Relaxed structures from a DFT study of atomic O adsorbed on Ge(110), with one H on each top Ge atom

They can include metastable forms and reference structures, such as a clean host or a free molecule. Learned potentials proposed many of the starting structures, and made any amorphous part.

A slab (Ge60H24O), relaxed in r2SCAN+rVV10 with the first 24 atoms held:
85
Lattice="11.9997 0 0 0 11.3135 0 0 0 27" pbc="T T F"
H 2 0.518 5
H 6 0.518 5
H 10 0.518 5
H 0 3.724 5
H 4 3.724 5
H 8 3.724 5
H 2 6.175 5
H 6 6.175 5
H 10 6.175 5
H 0 9.381 5
H 4 9.381 5
H 8 9.381 5
Ge 2 1.414 6.253
Ge 6 1.414 6.253
Ge 10 1.414 6.253
Ge 0 2.828 6.253
Ge 4 2.828 6.253
Ge 8 2.828 6.253
Ge 2 7.071 6.253
Ge 6 7.071 6.253
Ge 10 7.071 6.253
Ge 0 8.485 6.253
Ge 4 8.485 6.253
Ge 8 8.485 6.253
Ge 2.002 0.004 8.232
Ge 9.999 0.004 8.232
Ge 0 4.233 8.228
Ge 4.001 4.242 8.235
Ge 8 4.242 8.234
Ge 1.993 5.646 8.225
Ge 10.008 5.647 8.225
Ge 6 5.652 8.227
Ge 0 9.91 8.227
Ge 4 9.905 8.228
Ge 8 9.905 8.228
Ge 6 0.011 8.265
Ge 2.001 1.416 10.225
Ge 10 1.416 10.226
Ge 0 2.83 10.226
Ge 3.994 2.838 10.236
Ge 8.006 2.838 10.236
Ge 1.976 7.065 10.205
Ge 6 7.073 10.207
Ge 10.025 7.065 10.206
Ge 0.001 8.51 10.223
Ge 3.98 8.456 10.187
Ge 8.021 8.455 10.186
Ge 6.001 1.434 10.289
Ge 2.017 0.007 12.218
Ge 9.984 0.007 12.219
Ge 0 4.239 12.221
Ge 3.991 4.282 12.204
Ge 8.009 4.283 12.203
Ge 1.984 5.674 12.209
Ge 5.999 5.68 12.207
Ge 10.016 5.675 12.21
Ge 3.96 9.838 12.18
Ge 8.04 9.837 12.179
Ge 0.001 9.926 12.226
Ge 6.001 11.156 12.188
O 6.007 0.367 13.9
Ge 2.029 1.442 14.19
Ge 9.969 1.444 14.19
Ge 0 2.792 14.184
Ge 1.99 7.092 14.189
Ge 6 7.096 14.187
Ge 10.012 7.092 14.191
Ge 0.001 8.488 14.189
Ge 3.992 8.467 14.187
Ge 8.009 8.466 14.187
Ge 3.905 3 14.265
Ge 8.092 3.003 14.265
Ge 6 1.896 14.809
H 2.04 0.553 15.448
H 9.955 0.556 15.449
H 0.001 3.689 15.437
H 3.602 4.013 15.386
H 8.39 4.015 15.388
H 1.961 6.188 15.436
H 5.999 6.184 15.43
H 10.042 6.189 15.438
H 0.003 9.38 15.445
H 3.985 9.388 15.419
H 8.014 9.394 15.414
H 5.997 1.419 16.273

A slab (Ge60H24O), relaxed in r2SCAN+rVV10 with the first 24 atoms held:
85
Lattice="11.9997 0 0 0 11.3135 0 0 0 27" pbc="T T F"
H 2 0.518 5
H 6 0.518 5
H 10 0.518 5
H 0 3.724 5
H 4 3.724 5
H 8 3.724 5
H 2 6.175 5
H 6 6.175 5
H 10 6.175 5
H 0 9.381 5
H 4 9.381 5
H 8 9.381 5
Ge 2 1.414 6.253
Ge 6 1.414 6.253
Ge 10 1.414 6.253
Ge 0 2.828 6.253
Ge 4 2.828 6.253
Ge 8 2.828 6.253
Ge 2 7.071 6.253
Ge 6 7.071 6.253
Ge 10 7.071 6.253
Ge 0 8.485 6.253
Ge 4 8.485 6.253
Ge 8 8.485 6.253
Ge 6.003 -0.001 8.23
Ge 9.999 0.003 8.241
Ge 4 4.245 8.229
Ge 8.002 4.24 8.24
Ge 11.997 4.243 8.23
Ge 1.997 5.655 8.229
Ge 6.003 5.654 8.232
Ge 9.998 5.656 8.234
Ge 4.003 9.902 8.229
Ge 8.002 9.9 8.234
Ge 11.997 9.902 8.233
Ge 2 11.311 8.23
Ge 2 1.414 10.218
Ge 5.999 1.414 10.219
Ge 10 1.416 10.242
Ge 0.001 2.829 10.221
Ge 4 2.83 10.217
Ge 8.001 2.827 10.241
Ge 1.999 7.078 10.213
Ge 6.005 7.066 10.225
Ge 9.998 7.067 10.228
Ge 4.003 8.478 10.212
Ge 8.001 8.488 10.227
Ge 11.995 8.488 10.225
Ge 9.976 0.011 12.247
Ge 8.025 4.228 12.248
Ge 0.016 4.257 12.2
Ge 4.006 4.252 12.201
Ge 2.012 5.668 12.2
Ge 6.017 5.652 12.22
Ge 10.01 5.66 12.229
Ge 3.99 9.888 12.199
Ge 7.99 9.894 12.229
Ge 11.986 9.902 12.22
Ge 1.996 11.304 12.201
Ge 5.986 11.299 12.198
Ge 2.026 1.426 14.157
Ge 5.911 1.395 14.165
Ge 0.089 2.846 14.166
Ge 3.974 2.816 14.158
Ge 2.006 7.081 14.179
Ge 5.992 7.093 14.19
Ge 10.004 7.087 14.201
Ge 0.009 8.463 14.19
Ge 3.995 8.476 14.178
Ge 7.998 8.466 14.202
Ge 10.324 1.231 14.354
Ge 7.676 3.01 14.355
O 9.002 2.121 15.137
H 10.696 0.171 15.405
H 5.912 0.524 15.432
H 2.011 0.55 15.423
H 0.091 3.714 15.435
H 3.986 3.692 15.424
H 7.293 4.069 15.402
H 2.011 6.18 15.428
H 10.002 6.184 15.449
H 3.991 9.377 15.426
H 8 9.371 15.449
H 5.966 6.215 15.453
H 0.032 9.341 15.453

A slab (Ge60H24O), relaxed in r2SCAN+rVV10 with the first 24 atoms held:
85
Lattice="11.9997 0 0 0 11.3135 0 0 0 27" pbc="T T F"
H 2 0.518 5
H 6 0.518 5
H 10 0.518 5
H 0 3.724 5
H 4 3.724 5
H 8 3.724 5
H 2 6.175 5
H 6 6.175 5
H 10 6.175 5
H 0 9.381 5
H 4 9.381 5
H 8 9.381 5
Ge 2 1.414 6.253
Ge 6 1.414 6.253
Ge 10 1.414 6.253
Ge 0 2.828 6.253
Ge 4 2.828 6.253
Ge 8 2.828 6.253
Ge 2 7.071 6.253
Ge 6 7.071 6.253
Ge 10 7.071 6.253
Ge 0 8.485 6.253
Ge 4 8.485 6.253
Ge 8 8.485 6.253
Ge 10 -0.001 8.233
Ge 0 4.243 8.233
Ge 4 4.245 8.228
Ge 8 4.242 8.234
Ge 2 5.657 8.232
Ge 6.001 5.657 8.234
Ge 9.999 5.656 8.233
Ge -0.001 9.9 8.233
Ge 4.001 9.9 8.233
Ge 8.001 9.9 8.233
Ge 2 11.311 8.233
Ge 6.001 11.312 8.233
Ge 2 1.411 10.225
Ge 6.001 1.412 10.226
Ge 10 1.412 10.226
Ge 0 2.828 10.224
Ge 4 2.825 10.214
Ge 8 2.829 10.227
Ge 2 7.074 10.223
Ge 6.002 7.071 10.228
Ge 9.998 7.07 10.226
Ge 4.002 8.487 10.227
Ge 8 8.488 10.226
Ge 11.998 8.486 10.224
Ge 6 0.004 12.225
Ge 10.001 0.001 12.222
Ge -0.001 4.241 12.217
Ge 4.004 4.243 12.203
Ge 7.999 4.241 12.221
Ge 2.002 5.652 12.209
Ge 6.002 5.659 12.223
Ge 9.999 5.656 12.219
Ge -0.001 9.896 12.22
Ge 4.002 9.899 12.223
Ge 8.001 9.902 12.22
Ge 2 11.311 12.22
Ge 1.991 1.423 14.2
Ge 6.015 1.427 14.209
Ge 9.998 1.431 14.195
Ge 4.008 2.8 14.176
Ge 8.004 2.821 14.2
Ge 11.997 2.814 14.191
Ge 2.006 7.087 14.177
Ge 6.007 7.079 14.202
Ge 9.998 7.085 14.191
Ge 0 8.465 14.193
Ge 4.01 8.466 14.194
Ge 8 8.472 14.191
H 10.004 0.535 15.447
H 8.012 3.719 15.45
H 11.996 3.716 15.441
H 2.004 6.178 15.43
H 9.997 6.188 15.444
H 0.008 9.36 15.447
H 3.993 9.361 15.448
H 8.007 9.37 15.443
H 1.984 0.526 15.453
H 6.009 0.525 15.456
H 6.009 6.184 15.452
O 4.123 3.83 15.652
H 3.386 4.449 15.708
